Relaxed structures from a DFT study of the etch step (*NH)2(*O)SiF + HCl(g) → (*NH)(*O)SiClF + *NH2 (HCl breaking the Si-N back bond) on amorphous Si2N2O with 1.7 NH2, 3.4 OH and 3.4 NH per nm²

They can include metastable forms, forms that only their symmetry keeps from distorting, and reference structures, such as a clean host or a free molecule. Many lattices were held, and may come from another functional. Learned potentials proposed many of the starting structures, and made any amorphous part.

A slab (1 Cl, 1 F, 24 H, 38 N, 17 O and 35 Si atoms), relaxed in r2SCAN+rVV10 with the first 43 atoms held:
116
Lattice="10.922 0 0 0.0679 10.7905 0 0 0 25" pbc="T T F"
H 0.708 9.594 6
H 10.115 7.177 6.79
N 0.896 10.101 6.853
H 7.608 5.787 6.981
H 4.85 7.588 7.139
H 3.106 3.447 7.18
H 0.412 4.178 7.15
H 6.426 8.573 7.28
H 3.903 5.499 7.486
H 7.761 3.693 7.649
O 9.733 1.228 7.785
H 4.053 0.94 7.923
N 7.094 8.241 7.956
Si 10.594 10.637 7.956
N 2.712 3.195 8.079
Si 4.576 6.609 8.206
Si 7.427 6.565 8.23
Si 10.137 7.73 8.165
N 9.49 9.339 8.226
N 7.232 0.273 8.261
Si 1.631 9.395 8.302
H 3.095 9.39 8.338
N 7.762 3.068 8.436
Si 1.142 3.917 8.402
H 6.286 0.528 8.525
Si 8.35 1.5 8.583
N 0.922 7.84 8.628
Si 3.59 1.934 8.909
Si 7.85 9.495 8.861
N 6.018 6.035 9.082
N 8.939 6.819 9.06
N 0.775 10.541 9.269
N 3.588 7.161 9.469
O 0.424 2.97 9.571
N 1.164 5.246 9.554
Si 1.85 6.815 9.665
O 4.874 2.335 9.835
O 2.588 1.441 10.069
Si 8.107 3.356 10.133
N 8.503 1.684 10.304
N 9.365 4.446 10.44
Si 9.002 6.091 10.548
Si 0.161 4.258 10.594
Si 1.465 0.43 10.613
N 7.656 9.663 10.611
Si 6.156 5.46 10.716
N 6.689 3.83 10.953
Si 3.836 7.164 11.188
Si 7.775 0.539 11.257
Si 5.571 2.566 11.287
N 7.504 6.333 11.341
O 10.333 6.601 11.305
O 2.446 10.007 11.268
N 2.103 7.234 11.352
O 4.786 5.869 11.488
N 0.462 1.024 11.914
N 6.275 1.113 11.962
Si 1.803 8.754 12.072
N 0.137 9.082 12.108
O 4.406 8.347 12.151
O 4.588 3.364 12.283
N 0.388 4.009 12.348
Si 7.961 9.217 12.319
N 8.812 10.728 12.533
Si 10.408 7.617 12.584
Si 10.476 10.599 12.703
Si 0.84 2.418 12.888
Si 7.937 6.433 12.982
N 8.804 7.91 12.969
Si 5.919 0.186 13.44
N 2.454 2.293 13.371
N 6.63 9.342 13.409
Si 3.74 3.365 13.632
Si 3.994 8.99 13.65
Si 10.636 5.04 13.721
N 8.884 5.156 13.673
N 0.332 6.692 13.739
N 2.33 8.617 13.719
N 4.292 10.702 13.693
O 3.421 4.856 14.213
N 6.775 6.461 14.206
O 10.923 2.126 14.285
O 10.718 10.442 14.334
Si 3.255 1.137 14.412
O 6.636 0.991 14.682
Si 6.459 8.113 14.703
Si 1.404 7.595 14.762
N 4.413 2.38 14.86
O 6.723 3.737 14.867
Si 7.633 5.085 14.921
N 4.804 8.328 14.984
Si 0.351 0.848 15.243
N 0.15 4.549 15.288
Si 6.043 2.34 15.38
N 2.035 0.626 15.493
H 10.827 9.015 15.547
H 0.183 3.605 15.621
H 4.289 7.764 15.641
Si 3.355 5.3 15.764
H 0.677 5.192 15.856
N 2.378 6.667 15.857
O 0.565 8.408 15.912
O 7.397 8.422 16.002
H 2.31 10.653 16.131
F 4.828 5.599 16.3
H 7.841 7.627 16.345
H 9.241 5.29 16.541
N 8.236 5.439 16.48
H 9.588 0.896 16.694
O 10.55 0.952 16.686
H 2.15 6.956 16.805
N 6.36 2.176 17.045
Cl 2.716 3.923 17.136
H 7.781 5.005 17.273
H 6.302 1.242 17.429
H 5.948 2.838 17.688
